Relaxed structures: Pmc21 InGaN2(100) [wurtzite (11-20)] on P-4m2 InGaP2(001) [zincblende (100)]

1 cell of InGaN2(100) on 2 of InGaP2(001), with [010] along [110]; the film is strained by +3.4% and −3.6% in the plane and +0.6% along its normal. The learned potential PET-MAD placed the film on the substrate, for up to three pairs of terminations. DFT then relaxed up to 6 Å on each side of the interface, with the rest of the substrate held and the rest of the film rigid, and the same atoms of each slab alone.

The interface (22 Ga, 22 In, 28 N and 16 P atoms), relaxed in r2SCAN+rVV10:
88
Lattice="3.9847 3.9847 0 -3.9847 3.9847 0 0 0 60.48" pbc="T T F"
Ga -1.991 5.976 7.918
P -1.991 3.791 8.004
P 1.992 4.178 8.004
In -0.001 3.982 9.644
In -0.001 7.968 9.642
P -0.002 1.989 11.203
P 0.003 5.975 11.203
Ga -1.992 1.992 12.5
Ga 1.992 1.992 12.5
P -1.992 3.985 13.806
P 1.992 3.985 13.806
In 0 0 15.355
In 0 3.985 15.355
P 0 1.992 16.903
P 0 5.977 16.903
Ga -1.992 1.992 18.209
Ga 1.992 1.992 18.209
P -1.992 3.985 19.516
P 1.992 3.985 19.516
In 0 0 21.064
In 0 3.985 21.064
P 0 1.992 22.612
P 0 5.977 22.612
Ga -1.992 1.992 23.918
Ga 1.992 1.992 23.918
P 1.976 3.978 25.176
P -1.957 3.989 25.266
In 3.93 4.027 26.722
In 0.094 4.127 26.822
P -0.046 2.017 28.245
P -0.165 6.073 28.412
Ga -2.042 2.644 29.16
In 0.792 1.541 30.63
N -1.866 3.797 30.669
In 0.07 4.768 30.741
N 1.655 3.432 30.862
N -0.572 1.408 32.309
N 0.173 6.178 32.345
Ga -1.966 2.792 32.397
Ga 2.732 3.573 32.391
In 0.723 1.504 34.02
N -1.774 3.87 34.028
N 1.731 3.391 34.095
In 0.129 4.87 34.055
N -0.576 1.398 35.722
Ga -1.911 2.846 35.723
Ga 2.77 3.553 35.722
N 0.238 6.2 35.723
In 0.738 1.487 37.403
N 1.738 3.382 37.403
N -1.748 3.875 37.404
In 0.141 4.888 37.404
N -0.576 1.398 39.084
Ga -1.911 2.846 39.085
Ga 2.77 3.553 39.084
N 0.238 6.2 39.085
In 0.738 1.487 40.765
N 1.738 3.382 40.765
N -1.748 3.875 40.766
In 0.141 4.888 40.767
N -0.576 1.398 42.446
Ga -1.911 2.846 42.447
Ga 2.77 3.553 42.446
N 0.238 6.2 42.447
In 0.738 1.487 44.127
N 1.738 3.382 44.127
N -1.748 3.875 44.128
In 0.141 4.888 44.129
N -0.576 1.398 45.808
Ga -1.911 2.846 45.809
Ga 2.77 3.553 45.809
N 0.238 6.2 45.81
In 0.738 1.487 47.489
N 1.738 3.382 47.489
N -1.748 3.875 47.49
In 0.141 4.888 47.491
Ga -1.921 2.834 49.138
Ga 2.784 3.557 49.136
N -0.561 1.406 49.183
N 0.228 6.181 49.185
N 1.729 3.406 50.815
N -1.771 3.892 50.815
In 0.743 1.536 50.918
In 0.1 4.877 50.92
Ga -2.005 2.628 52.257
Ga 2.993 3.641 52.255
N -0.623 1.447 52.564
N 0.188 6.242 52.566

The strained slab of Pmc21 InGaN2(100) [wurtzite (11-20)] alone (14 Ga, 14 In and 28 N atoms), relaxed in r2SCAN+rVV10:
56
Lattice="3.9847 3.9847 0 -3.9847 3.9847 0 0 0 35.84" pbc="T T F"
N 1.738 3.384 7.003
N -1.755 3.877 7.004
In 0.901 1.475 7.085
In 0.154 4.713 7.085
N -0.588 1.393 8.612
Ga -1.917 2.854 8.633
Ga 2.76 3.546 8.632
N 0.236 6.202 8.612
In 0.733 1.482 10.325
N 1.74 3.379 10.34
N -1.749 3.872 10.342
In 0.146 4.883 10.326
N -0.579 1.392 12.003
Ga -1.913 2.84 12.004
Ga 2.767 3.547 12.003
N 0.235 6.194 12.004
In 0.736 1.482 13.684
N 1.736 3.376 13.684
N -1.75 3.869 13.684
In 0.139 4.882 13.685
N -0.579 1.392 15.365
Ga -1.913 2.84 15.366
Ga 2.767 3.547 15.365
N 0.235 6.194 15.366
In 0.736 1.482 17.046
N 1.736 3.376 17.046
N -1.75 3.869 17.047
In 0.139 4.882 17.047
N -0.579 1.392 18.727
Ga -1.913 2.84 18.728
Ga 2.767 3.547 18.727
N 0.235 6.194 18.728
In 0.736 1.482 20.408
N 1.736 3.376 20.408
N -1.75 3.869 20.409
In 0.139 4.882 20.41
N -0.579 1.392 22.089
Ga -1.913 2.84 22.09
Ga 2.767 3.547 22.09
N 0.235 6.194 22.091
In 0.736 1.482 23.77
N 1.736 3.376 23.77
N -1.75 3.869 23.771
In 0.139 4.882 23.772
Ga -1.924 2.828 25.419
Ga 2.782 3.551 25.417
N -0.564 1.4 25.464
N 0.225 6.175 25.466
N 1.726 3.4 27.096
N -1.773 3.886 27.096
In 0.741 1.53 27.198
In 0.098 4.871 27.201
Ga -2.008 2.623 28.538
Ga 2.991 3.635 28.536
N -0.626 1.441 28.845
N 0.186 6.236 28.847

The interface (22 Ga, 22 In, 28 N and 16 P atoms), relaxed in r2SCAN+rVV10:
88
Lattice="3.9847 3.9847 0 -3.9847 3.9847 0 0 0 57.6" pbc="T T F"
In -0.005 0.008 6.504
P -0.003 2.363 6.84
P -0.003 5.621 6.841
Ga 1.988 1.993 8.232
Ga 1.987 5.978 8.231
P -2.006 3.985 9.564
P 2.007 3.985 9.564
In 0 0 11.111
In 0 3.985 11.111
P 0 1.992 12.659
P 0 5.977 12.659
Ga -1.992 1.992 13.965
Ga 1.992 1.992 13.965
P -1.992 3.985 15.272
P 1.992 3.985 15.272
In 0 0 16.82
In 0 3.985 16.82
P 0 1.992 18.368
P 0 5.977 18.368
Ga -1.992 1.992 19.674
Ga 1.992 1.992 19.674
P -1.992 3.985 20.981
P 1.992 3.985 20.981
In 0 0 22.529
In 0 3.985 22.529
P 0 1.996 24.045
P 0.008 5.966 24.108
Ga 1.934 1.999 25.381
Ga -1.924 2.069 25.404
P 2.15 3.978 26.651
P -2.278 3.993 26.765
In -0.023 4.592 27.634
In 2.804 3.725 29.151
N -0.336 1.658 29.349
In -1.971 2.957 29.287
N 0.11 5.981 29.266
N 1.411 3.595 30.828
Ga 0.724 1.778 30.909
N -1.844 4.372 30.882
Ga 0.004 4.976 30.948
N -0.282 1.588 32.615
In -1.89 3.063 32.589
In 2.693 3.682 32.552
N 0.194 6.049 32.579
Ga 0.751 1.743 34.255
N 1.39 3.573 34.255
N -1.781 4.391 34.256
Ga 0.055 5.021 34.255
N -0.28 1.573 35.935
In -1.877 3.079 35.937
In 2.704 3.663 35.936
N 0.218 6.051 35.936
Ga 0.751 1.743 37.617
N 1.39 3.573 37.617
N -1.781 4.391 37.618
Ga 0.055 5.021 37.618
N -0.28 1.573 39.298
In -1.877 3.079 39.299
In 2.704 3.663 39.298
N 0.218 6.051 39.299
Ga 0.751 1.743 40.979
N 1.39 3.573 40.979
N -1.781 4.391 40.98
Ga 0.055 5.021 40.98
N -0.28 1.573 42.66
In -1.877 3.079 42.662
In 2.704 3.663 42.66
N 0.218 6.051 42.661
Ga 0.751 1.743 44.342
N 1.39 3.573 44.341
N -1.781 4.391 44.343
Ga 0.055 5.021 44.342
N -0.28 1.573 46.022
In -1.877 3.079 46.024
In 2.704 3.663 46.022
N 0.218 6.051 46.023
Ga 0.766 1.748 47.669
N 1.405 3.581 47.716
N -1.791 4.372 47.718
Ga 0.045 5.01 47.671
N -0.29 1.597 49.348
N 0.195 6.067 49.348
In -1.918 3.067 49.453
In 2.709 3.712 49.45
Ga 0.975 1.832 50.788
Ga -0.039 4.804 50.79
N 1.343 3.622 51.097
N -1.83 4.433 51.099

The interface (22 Ga, 22 In, 28 N and 16 P atoms), relaxed in r2SCAN+rVV10:
88
Lattice="3.9847 3.9847 0 -3.9847 3.9847 0 0 0 57.6" pbc="T T F"
Ga -1.991 5.976 6.649
P -1.991 3.791 6.735
P 1.992 4.178 6.735
In -0.001 3.982 8.375
In -0.001 7.968 8.373
P -0.002 1.989 9.934
P 0.003 5.975 9.934
Ga -1.992 1.992 11.231
Ga 1.992 1.992 11.231
P -1.992 3.985 12.537
P 1.992 3.985 12.537
In 0 0 14.086
In 0 3.985 14.086
P 0 1.992 15.634
P 0 5.977 15.634
Ga -1.992 1.992 16.94
Ga 1.992 1.992 16.94
P -1.992 3.985 18.247
P 1.992 3.985 18.247
In 0 0 19.795
In 0 3.985 19.795
P 0 1.992 21.343
P 0 5.977 21.343
Ga -1.992 1.992 22.649
Ga 1.992 1.992 22.649
P 1.956 3.978 23.895
P -1.935 3.988 24.01
In 3.914 4.016 25.411
In 0.131 4.103 25.601
P -0.061 1.959 26.985
P -0.149 6.097 27.141
Ga -2.043 2.798 27.71
N -1.827 4.141 29.063
Ga 0.898 1.706 29.172
N 1.421 3.52 29.186
Ga 0.032 4.75 29.303
N -0.201 1.453 30.815
In -1.858 2.873 30.846
In 2.757 3.567 30.775
N 0.204 5.91 30.857
Ga 0.813 1.616 32.5
N 1.452 3.443 32.507
N -1.745 4.232 32.482
Ga 0.095 4.859 32.525
N -0.226 1.43 34.178
In -1.823 2.935 34.18
In 2.759 3.519 34.178
N 0.273 5.907 34.179
Ga 0.806 1.6 35.86
N 1.445 3.43 35.859
N -1.726 4.247 35.861
Ga 0.11 4.878 35.86
N -0.226 1.43 37.54
In -1.823 2.935 37.542
In 2.759 3.519 37.541
N 0.273 5.907 37.541
Ga 0.806 1.6 39.222
N 1.445 3.43 39.222
N -1.726 4.247 39.223
Ga 0.11 4.878 39.223
N -0.226 1.43 40.903
In -1.823 2.935 40.904
In 2.759 3.519 40.903
N 0.273 5.907 40.904
Ga 0.806 1.6 42.584
N 1.445 3.43 42.584
N -1.726 4.247 42.585
Ga 0.11 4.878 42.585
N -0.226 1.43 44.265
In -1.823 2.935 44.267
In 2.759 3.519 44.265
N 0.273 5.907 44.266
Ga 0.806 1.6 45.947
N 1.445 3.43 45.946
N -1.726 4.247 45.947
Ga 0.11 4.878 45.947
N -0.216 1.431 47.617
In -1.817 2.933 47.618
In 2.76 3.522 47.616
N 0.274 5.904 47.617
Ga 0.804 1.602 49.322
N 1.441 3.433 49.335
N -1.727 4.25 49.336
Ga 0.104 4.887 49.325
In -1.817 2.747 50.846
In 2.944 3.524 50.843
N -0.218 1.449 50.954
N 0.258 5.908 50.957

The strained slab of Pmc21 InGaN2(100) [wurtzite (11-20)] alone (14 Ga, 14 In and 28 N atoms), relaxed in r2SCAN+rVV10:
56
Lattice="3.9847 3.9847 0 -3.9847 3.9847 0 0 0 35.84" pbc="T T F"
N 1.407 3.458 6.996
N -1.763 4.273 6.996
Ga 1.04 1.668 7.307
Ga 0.027 4.64 7.306
In -1.856 2.91 8.642
In 2.77 3.551 8.642
N -0.237 1.442 8.747
N 0.253 5.917 8.747
Ga 0.822 1.595 10.42
N 1.461 3.428 10.376
N -1.734 4.219 10.376
Ga 0.1 4.855 10.419
N -0.226 1.421 12.068
In -1.822 2.927 12.07
In 2.759 3.511 12.069
N 0.273 5.899 12.069
N 1.445 3.421 13.75
Ga 0.806 1.591 13.75
N -1.726 4.239 13.751
Ga 0.11 4.869 13.751
N -0.226 1.421 15.431
In -1.822 2.927 15.432
In 2.759 3.511 15.431
N 0.273 5.899 15.432
Ga 0.806 1.591 17.112
N 1.445 3.421 17.112
N -1.726 4.239 17.113
Ga 0.11 4.869 17.113
N -0.226 1.421 18.793
In -1.822 2.927 18.795
In 2.759 3.511 18.793
N 0.273 5.899 18.794
Ga 0.806 1.591 20.475
N 1.445 3.421 20.474
N -1.726 4.239 20.476
Ga 0.11 4.869 20.475
N -0.226 1.421 22.155
In -1.822 2.927 22.157
In 2.759 3.511 22.155
N 0.273 5.899 22.156
Ga 0.806 1.591 23.837
N 1.445 3.421 23.836
N -1.726 4.239 23.838
Ga 0.11 4.869 23.837
N -0.215 1.423 25.507
In -1.817 2.924 25.508
In 2.76 3.513 25.506
N 0.274 5.895 25.507
Ga 0.804 1.594 27.213
N 1.441 3.424 27.225
N -1.727 4.241 27.226
Ga 0.104 4.879 27.215
In -1.817 2.738 28.736
In 2.944 3.515 28.733
N -0.217 1.44 28.844
N 0.258 5.899 28.847
